Relaxed crystal structures

NdCo9Si4 (I4/mcm), relaxed in r2SCAN:
{"group": "I4/mcm", "cell": {"a": 7.693, "c": 11.574}, "sites": [["Nd", "4a", 0, 0, 0.25], ["Co", "4d", 0, 0.5, 0], ["Co", "16k", 0.068, 0.1967, 0], ["Co", "16l", 0.1281, 0.6281, 0.3199], ["Si", "16l", 0.1675, 0.6675, 0.1242]]}

Co5Pt6Si (P-3m1), relaxed in r2SCAN:
{"group": "P-3m1", "cell": {"a": 5.383, "c": 6.439}, "sites": [["Si", "1a", 0, 0, 0], ["Co", "3e", 0.5, 0, 0], ["Co", "2d", "1/3", "2/3", 0.3075], ["Pt", "6i", 0.8332, 0.1668, 0.3172]]}

Co9Ge2Si (Immm), relaxed in r2SCAN:
{"group": "Immm", "cell": {"a": 3.959, "b": 5.678, "c": 11.876}, "sites": [["Si", "2a", 0, 0, 0], ["Ge", "4i", 0, 0, 0.3365], ["Co", "2d", 0.5, 0, 0.5], ["Co", "4j", 0.5, 0, 0.1665], ["Co", "4h", 0, 0.2588, 0.5], ["Co", "8l", 0, 0.2455, 0.1656]]}

Co5Rh6Si (P4/mmm), relaxed in r2SCAN:
{"group": "P4/mmm", "cell": {"a": 4.099, "c": 9.169}, "sites": [["Si", "1a", 0, 0, 0], ["Co", "1c", 0.5, 0.5, 0], ["Rh", "4i", 0, 0.5, 0.1584], ["Co", "2g", 0, 0, 0.3329], ["Co", "2h", 0.5, 0.5, 0.333], ["Rh", "2e", 0, 0.5, 0.5]]}

Co5Rh6Si (P4/mmm), no spin, relaxed in r2SCAN:
{"group": "P4/mmm", "cell": {"a": 3.709, "c": 10.518}, "sites": [["Si", "1a", 0, 0, 0], ["Co", "1c", 0.5, 0.5, 0], ["Rh", "4i", 0, 0.5, 0.1644], ["Co", "2g", 0, 0, 0.3343], ["Co", "2h", 0.5, 0.5, 0.3341], ["Rh", "2e", 0, 0.5, 0.5]]}

Co7Zn4Si (Immm), relaxed in r2SCAN:
{"group": "Immm", "cell": {"a": 4.055, "b": 5.529, "c": 12.181}, "sites": [["Si", "2a", 0, 0, 0], ["Zn", "4i", 0, 0, 0.3312], ["Co", "2d", 0.5, 0, 0.5], ["Zn", "4j", 0.5, 0, 0.1737], ["Co", "4h", 0, 0.254, 0.5], ["Co", "8l", 0, 0.2471, 0.1566]]}

Co5Pt6Si (P4/mmm), relaxed in r2SCAN:
{"group": "P4/mmm", "cell": {"a": 3.841, "c": 10.954}, "sites": [["Si", "1a", 0, 0, 0], ["Co", "1c", 0.5, 0.5, 0], ["Pt", "4i", 0, 0.5, 0.1618], ["Co", "2g", 0, 0, 0.3317], ["Co", "2h", 0.5, 0.5, 0.3338], ["Pt", "2e", 0, 0.5, 0.5]]}

Co4SiSb2 (P63/mmc), relaxed in r2SCAN:
{"group": "P6_3/mmc", "cell": {"a": 3.925, "c": 15.152}, "sites": [["Co", "2a", 0, 0, 0], ["Co", "4e", 0, 0, 0.1697], ["Co", "2c", "1/3", "2/3", 0.25], ["Si", "2d", "1/3", "2/3", 0.75], ["Sb", "4f", "1/3", "2/3", 0.0829]]}

Co2NiSi (F-43m), relaxed in r2SCAN:
{"group": "F-43m", "cell": {"a": 5.565}, "sites": [["Si", "4a", 0, 0, 0], ["Co", "4b", 0.5, 0.5, 0.5], ["Co", "4c", 0.25, 0.25, 0.25], ["Ni", "4d", 0.75, 0.75, 0.75]]}

Co6GeSi (Pmmn), relaxed in r2SCAN:
{"group": "Pmmn", "origin": 2, "cell": {"a": 3.956, "b": 5.595, "c": 7.923}, "sites": [["Ge", "2a", 0.25, 0.25, 0.1238], ["Si", "2a", 0.25, 0.25, 0.6253], ["Co", "2b", 0.25, 0.75, 0.1278], ["Co", "2b", 0.25, 0.75, 0.6221], ["Co", "4e", 0.25, 0.0018, 0.87], ["Co", "4e", 0.25, 0.9987, 0.379]]}

Co9GeSi2 (Pmmn), relaxed in r2SCAN:
{"group": "Pmmn", "origin": 2, "cell": {"a": 3.942, "b": 5.587, "c": 11.843}, "sites": [["Ge", "2a", 0.25, 0.25, 0.0818], ["Si", "2a", 0.25, 0.25, 0.4191], ["Si", "2a", 0.25, 0.25, 0.7484], ["Co", "2b", 0.25, 0.75, 0.0859], ["Co", "2b", 0.25, 0.75, 0.4178], ["Co", "2b", 0.25, 0.75, 0.7469], ["Co", "4e", 0.25, 0.0018, 0.9122], ["Co", "4e", 0.25, -0.0001, 0.583], ["Co", "4e", 0.25, 0.9991, 0.2542]]}

Co6GeSi (P4/mmm), relaxed in r2SCAN:
{"group": "P4/mmm", "cell": {"a": 3.951, "c": 5.631}, "sites": [["Si", "1a", 0, 0, 0], ["Ge", "1d", 0.5, 0.5, 0.5], ["Co", "1c", 0.5, 0.5, 0], ["Co", "1b", 0, 0, 0.5], ["Co", "4i", 0, 0.5, 0.2436]]}

Co6GeSi (P-6m2), relaxed in r2SCAN:
{"group": "P-6m2", "cell": {"a": 4.961, "c": 4.098}, "sites": [["Si", "1c", "1/3", "2/3", 0], ["Ge", "1f", "2/3", "1/3", 0.5], ["Co", "3j", 0.8334, 0.1666, 0], ["Co", "3k", 0.1691, 0.8309, 0.5]]}
